Relaxed surfaces of Y8N11Zr (P4mm)

Miller indices refer to the conventional cell with roughly a = 3.4 Å, c = 25.5 Å. A slab's termination, or an adsorbate's site, needn't be the most stable one. Unless it was free, the lattice is the bulk crystal's, which may come from another functional.

A (001) slab (11 N, 8 Y and 1 Zr atoms), relaxed in r2SCAN with the first 12 atoms held:
20
Lattice="3.4059 0 0 0 3.4059 0 0 0 38.6456" pbc="T T F"
Y 1.703 1.703 13.778
N 0 0 13.853
Y 0 0 16.248
N 1.703 1.703 16.351
Y 1.703 1.703 18.729
N 0 0 18.828
Y 0 0 21.206
N 1.703 1.703 21.309
Y 1.703 1.703 23.685
N 0 0 23.793
Y 0 0 26.153
N 1.703 1.703 26.257
N 0 0 7.616
N 0 0 8.717
Y 0 0 11.342
N 1.703 1.703 11.454
Y 1.703 1.703 28.632
N 0 0 28.837
Zr 0 0 30.908
N 1.703 1.703 31.022

A (110) slab (55 N, 40 Y and 5 Zr atoms), relaxed in r2SCAN:
100
Lattice="4.8166 0 0 0 25.6874 0 0 0 24.9332" pbc="T T F"
Y 0 4.968 7.637
Y 2.408 7.427 7.622
Y 0 9.882 7.613
Y 2.408 12.351 7.615
Y 0 14.797 7.631
Y 2.408 2.531 7.663
N 0 2.583 7.694
N 2.408 5.091 7.675
N 0 7.54 7.661
N 2.408 10.011 7.653
N 0 12.493 7.653
N 2.408 14.954 7.673
Y 2.408 17.378 7.715
N 0 23.166 7.671
Y 0 0.162 7.754
N 2.408 0.294 7.792
N 0 17.593 7.772
N 0 22.051 7.783
Zr 0 19.658 8.112
N 2.408 19.661 8.079
N 0 0.18 10.029
N 2.408 2.585 10.036
N 0 5.039 9.998
Y 2.408 4.976 10.03
Y 0 7.438 10.014
N 2.408 7.499 9.991
N 0 9.948 9.983
Y 2.408 9.895 10.008
Y 0 12.344 10.008
N 2.408 12.402 9.982
N 0 14.841 9.99
Y 2.408 14.799 10.009
Y 2.408 0.023 10.056
Y 0 2.525 10.068
Y 0 17.218 10.115
N 2.408 17.347 10.069
N 0 19.628 10.166
Zr 2.408 19.616 10.218
N 2.408 21.985 10.28
N 2.408 23.104 10.251
N 2.408 0.193 12.467
Y 2.408 2.492 12.467
N 0 2.579 12.467
Y 0 4.978 12.467
N 2.408 5.078 12.467
Y 2.408 7.437 12.467
N 0 7.511 12.467
Y 0 9.888 12.467
N 2.408 9.962 12.467
Y 2.408 12.34 12.467
N 0 12.405 12.467
Y 0 14.756 12.467
N 2.408 14.818 12.467
Y 2.408 17.215 12.467
N 0 17.338 12.467
Zr 0 19.594 12.467
N 2.408 19.57 12.467
N 0 21.927 12.467
N 0 23.056 12.467
Y 0 25.666 12.467
Zr 2.408 19.616 14.715
N 2.408 21.985 14.653
N 2.408 23.104 14.682
Y 0 17.218 14.818
N 0 19.628 14.768
Y 2.408 0.023 14.877
N 0 0.18 14.904
Y 0 2.525 14.865
N 2.408 2.585 14.898
N 0 5.039 14.936
Y 2.408 4.976 14.904
Y 0 7.438 14.919
N 2.408 7.499 14.942
N 0 9.948 14.95
Y 2.408 9.895 14.925
Y 0 12.344 14.925
N 0 14.841 14.943
Y 2.408 14.799 14.924
N 2.408 17.347 14.864
N 2.408 12.402 14.952
Zr 0 19.658 16.821
N 2.408 19.661 16.854
N 2.408 0.294 17.141
N 0 22.051 17.15
Y 0 0.162 17.179
N 0 2.583 17.239
Y 2.408 17.378 17.218
N 0 17.593 17.162
Y 2.408 2.531 17.27
Y 0 4.968 17.296
N 2.408 5.091 17.258
Y 2.408 7.427 17.312
N 0 7.54 17.272
Y 0 9.882 17.32
N 2.408 10.011 17.28
Y 2.408 12.351 17.319
N 0 12.493 17.28
Y 0 14.797 17.302
N 2.408 14.954 17.26
N 0 23.166 17.262

A (001) slab (11 N, 8 Y and 1 Zr atoms), relaxed in r2SCAN with the first 12 atoms held:
20
Lattice="3.4059 0 0 0 3.4059 0 0 0 38.4416" pbc="T T F"
Y 0 0 12.584
N 1.703 1.703 12.687
Y 1.703 1.703 15.064
N 0 0 15.163
Y 0 0 17.541
N 1.703 1.703 17.644
Y 1.703 1.703 20.021
N 0 0 20.128
Y 0 0 22.489
N 1.703 1.703 22.592
Y 1.703 1.703 24.993
N 0 0 25.15
Y 0 0 7.744
N 1.703 1.703 7.794
N 0 0 10.142
Y 1.703 1.703 10.145
Zr 0 0 27.297
N 1.703 1.703 27.342
N 0 0 29.725
N 0 0 30.83

A (112) slab (55 N, 40 Y and 5 Zr atoms), relaxed in r2SCAN with the first 39 atoms held:
100
Lattice="4.8166 0 0 0 26.135 0 0 0 28.3953" pbc="T T F"
N 0 9.374 11.859
N 0 22.74 11.915
Y 0 11.71 12.297
N 2.408 11.816 12.317
Y 0 25.243 12.384
N 2.408 25.393 12.412
Y 2.408 1.529 12.838
Y 2.408 14.136 12.752
N 0 14.238 12.771
N 0 1.603 12.852
Y 0 16.597 13.213
N 2.408 16.752 13.242
Y 0 3.957 13.293
N 2.408 4.058 13.312
N 0 18.895 13.644
Zr 2.408 18.879 13.641
Y 2.408 6.395 13.75
N 0 6.492 13.769
N 2.408 21.197 14.076
Y 0 8.83 14.207
N 2.408 8.93 14.226
N 2.408 22.297 14.282
Y 2.408 11.266 14.664
N 0 11.372 14.684
Y 2.408 24.799 14.751
N 0 24.95 14.779
Y 0 13.692 15.119
N 2.408 13.794 15.138
Y 0 1.085 15.205
N 2.408 1.159 15.219
Y 2.408 16.154 15.58
N 0 16.308 15.609
Y 2.408 3.513 15.66
N 0 3.614 15.679
Zr 0 18.435 16.008
N 2.408 18.451 16.011
Y 0 5.951 16.118
N 2.408 6.048 16.136
N 0 20.753 16.443
Y 0 0.29 7.751
N 2.408 0.331 7.803
Y 2.408 2.563 8.125
N 0 2.57 8.155
Y 0 4.952 8.567
N 2.408 5.028 8.618
Y 2.408 7.358 9.02
N 0 7.436 9.076
N 2.408 22.046 9.449
Y 0 9.771 9.486
N 2.408 9.858 9.547
N 2.408 23.127 9.658
Y 2.408 12.195 9.952
N 0 12.281 10.01
Y 2.408 25.781 9.988
N 0 25.929 9.962
Y 0 14.587 10.421
Y 0 2.063 10.496
N 2.408 2.115 10.457
N 2.408 14.681 10.464
N 0 4.536 10.881
Y 2.408 4.47 10.912
Y 2.408 17.081 10.873
N 0 17.251 10.957
N 2.408 6.954 11.346
Y 0 6.89 11.368
Zr 0 19.29 11.614
N 2.408 19.264 11.581
Y 2.408 9.307 11.835
N 0 21.617 11.774
Y 2.408 8.396 16.603
N 0 8.451 16.649
N 0 21.859 16.671
Y 0 24.458 17.025
N 2.408 24.66 17.016
Y 0 10.824 17.064
N 2.408 10.875 17.116
N 0 0.762 17.537
Y 2.408 13.256 17.52
Y 2.408 0.679 17.563
N 0 13.286 17.574
Y 0 15.66 17.856
N 2.408 15.777 17.947
Y 0 3.095 18.011
N 2.408 3.234 17.992
Zr 2.408 18.028 18.209
N 0 18.015 18.296
Y 2.408 5.517 18.468
N 0 5.633 18.457
N 2.408 20.393 18.495
N 2.408 21.486 18.696
Y 0 7.928 18.941
N 2.408 8.073 18.94
Y 2.408 10.36 19.409
N 0 10.529 19.415
Y 0 12.772 19.851
N 2.408 12.994 19.865
Y 2.408 15.344 20.249
N 0 15.616 20.247
Zr 0 17.629 20.294
N 2.408 17.695 20.354

A (111) slab (55 N, 40 Y and 5 Zr atoms), relaxed in r2SCAN with the first 36 atoms held:
100
Lattice="4.8166 0 0 2.4083 25.8 0 0 0 27.0704" pbc="T T F"
Y 2.408 11.862 11.545
N 4.817 11.969 11.555
Y 4.817 14.32 11.775
N 2.408 14.423 11.785
Y 2.408 16.813 12.009
N 4.817 16.969 12.023
N 2.408 19.141 12.227
Zr 4.817 19.124 12.225
N 4.817 21.472 12.446
N 4.817 22.586 12.55
Y 4.817 25.121 12.788
N 2.408 25.274 12.802
N 2.408 1.848 13.025
Y 4.817 1.774 13.018
Y 2.408 4.233 13.248
N 4.817 4.335 13.258
Y 4.817 6.702 13.48
N 2.408 6.801 13.489
Y 2.408 9.169 13.711
N 4.817 9.271 13.721
Y 4.817 11.637 13.942
N 2.408 11.744 13.952
Y 2.408 14.095 14.173
N 4.817 14.198 14.182
Y 4.817 16.588 14.407
N 2.408 16.745 14.421
Zr 2.408 18.899 14.623
N 4.817 18.916 14.625
N 2.408 21.247 14.843
N 2.408 22.361 14.948
Y 2.408 24.896 15.185
N 4.817 25.049 15.2
Y 2.408 1.549 15.415
N 4.817 1.624 15.422
Y 4.817 4.008 15.646
N 2.408 4.111 15.656
N 4.817 22.016 7.666
N 4.817 23.111 7.769
N 4.817 0.092 8.133
Y 4.817 25.791 8.09
Y 4.817 2.328 8.238
N 2.408 2.371 8.272
Y 2.408 4.754 8.447
N 4.817 4.869 8.495
Y 4.817 7.204 8.672
N 2.408 7.309 8.724
Y 2.408 9.66 8.91
N 4.817 9.776 8.967
Y 4.817 12.124 9.161
N 2.408 12.236 9.216
Y 2.408 14.551 9.41
N 4.817 14.662 9.449
Y 4.817 17.077 9.634
N 2.408 17.261 9.704
N 4.817 19.32 10.135
N 2.408 21.679 10.137
Zr 2.408 19.341 10.171
N 2.408 22.805 10.198
N 4.817 25.549 10.346
Y 2.408 25.367 10.365
Y 2.408 2.067 10.629
N 4.817 2.137 10.603
Y 4.817 4.507 10.825
N 2.408 4.581 10.798
N 4.817 7.037 11.04
Y 2.408 6.964 11.05
Y 4.817 9.417 11.287
N 2.408 9.488 11.273
Y 2.408 6.492 15.901
N 4.817 6.56 15.934
Y 4.817 8.957 16.146
N 2.408 9.016 16.18
Y 2.408 11.419 16.376
N 4.817 11.476 16.422
Y 4.817 13.887 16.606
N 2.408 13.923 16.654
Y 2.408 16.315 16.719
N 4.817 16.435 16.798
Zr 4.817 18.741 16.846
N 2.408 18.703 16.93
N 4.817 21.082 16.961
N 4.817 22.199 17.097
Y 4.817 24.793 17.472
N 2.408 24.967 17.474
N 2.408 1.44 17.765
Y 4.817 1.37 17.802
Y 2.408 3.807 18.024
N 4.817 3.937 18.003
Y 4.817 6.256 18.274
N 2.408 6.382 18.254
Y 2.408 8.711 18.521
N 4.817 8.862 18.501
N 2.408 11.349 18.742
Y 4.817 11.179 18.754
Y 2.408 13.621 18.972
N 4.817 13.844 18.964
Zr 2.408 18.512 18.958
N 4.817 18.578 19.017
Y 4.817 16.231 19.121
N 2.408 16.504 19.097

A (113) slab (55 N, 40 Y and 5 Zr atoms), relaxed in r2SCAN with the first 54 atoms held:
100
Lattice="4.8166 0 0 2.4083 26.6841 0 0 0 29.9021" pbc="T T F"
Y 4.817 6.48 11.976
N 2.408 6.576 12.003
Y 2.408 16.691 12.346
Y 2.408 25.375 12.287
N 4.817 25.523 12.328
N 4.817 16.842 12.388
Y 2.408 8.865 12.647
N 4.817 8.964 12.674
Y 2.408 1.063 12.954
N 4.817 1.135 12.974
N 2.408 18.941 12.979
Zr 4.817 18.925 12.974
Y 4.817 11.252 13.318
N 2.408 11.355 13.347
Y 4.817 3.441 13.623
N 4.817 21.195 13.613
N 2.408 3.54 13.65
N 4.817 22.273 13.916
Y 2.408 13.628 13.986
N 4.817 13.727 14.014
Y 2.408 5.828 14.294
N 4.817 5.924 14.321
Y 4.817 24.723 14.605
N 2.408 24.871 14.647
Y 4.817 16.039 14.664
N 2.408 16.19 14.707
Y 4.817 8.213 14.965
N 2.408 8.312 14.993
Y 4.817 0.411 15.272
N 2.408 0.483 15.292
Zr 2.408 18.273 15.293
N 4.817 18.289 15.297
Y 2.408 10.6 15.636
N 4.817 10.703 15.665
Y 2.408 2.789 15.941
N 2.408 20.543 15.931
N 4.817 2.888 15.969
N 2.408 21.621 16.234
Y 4.817 12.976 16.304
N 2.408 13.075 16.332
Y 4.817 5.176 16.612
N 2.408 5.272 16.639
Y 2.408 24.071 16.923
Y 2.408 15.386 16.982
N 4.817 15.538 17.025
N 4.817 24.219 16.965
Y 2.408 7.561 17.283
N 4.817 7.66 17.311
N 2.408 17.637 17.615
Zr 4.817 17.621 17.611
Y 4.817 26.443 17.59
N 2.408 26.515 17.611
Y 4.817 9.948 17.955
N 2.408 10.051 17.984
N 2.408 0.307 7.832
Y 4.817 0.27 7.774
Y 2.408 2.515 8.333
N 4.817 2.494 8.375
Y 4.817 4.858 9.002
N 2.408 4.895 9.066
Y 2.408 7.206 9.684
N 4.817 7.225 9.738
N 2.408 26.248 9.946
Y 4.817 26.183 9.963
N 2.408 9.595 10.41
Y 4.817 9.557 10.366
N 2.408 1.825 10.622
Y 4.817 1.81 10.663
Y 2.408 11.93 11.032
N 4.817 11.986 11.079
Y 2.408 4.156 11.298
N 4.817 4.2 11.27
N 2.408 21.778 11.292
N 2.408 14.334 11.742
Y 4.817 14.275 11.698
N 2.408 22.821 11.656
Y 4.817 2.14 18.248
N 2.408 2.289 18.234
N 4.817 19.911 18.241
Y 2.408 12.34 18.643
N 4.817 20.965 18.593
N 4.817 12.366 18.711
Y 2.408 4.535 18.912
N 4.817 4.664 18.911
Y 4.817 14.693 19.204
N 2.408 14.802 19.306
Y 4.817 6.918 19.581
N 2.408 7.056 19.585
Zr 2.408 17.017 19.764
N 4.817 17.016 19.836
Y 2.408 9.296 20.248
N 2.408 19.351 20.249
N 4.817 9.44 20.274
N 2.408 20.441 20.459
Y 4.817 11.638 20.92
N 2.408 11.853 20.962
Y 2.408 14.172 21.556
N 4.817 14.451 21.577
Zr 4.817 16.449 21.802
N 2.408 16.505 21.872
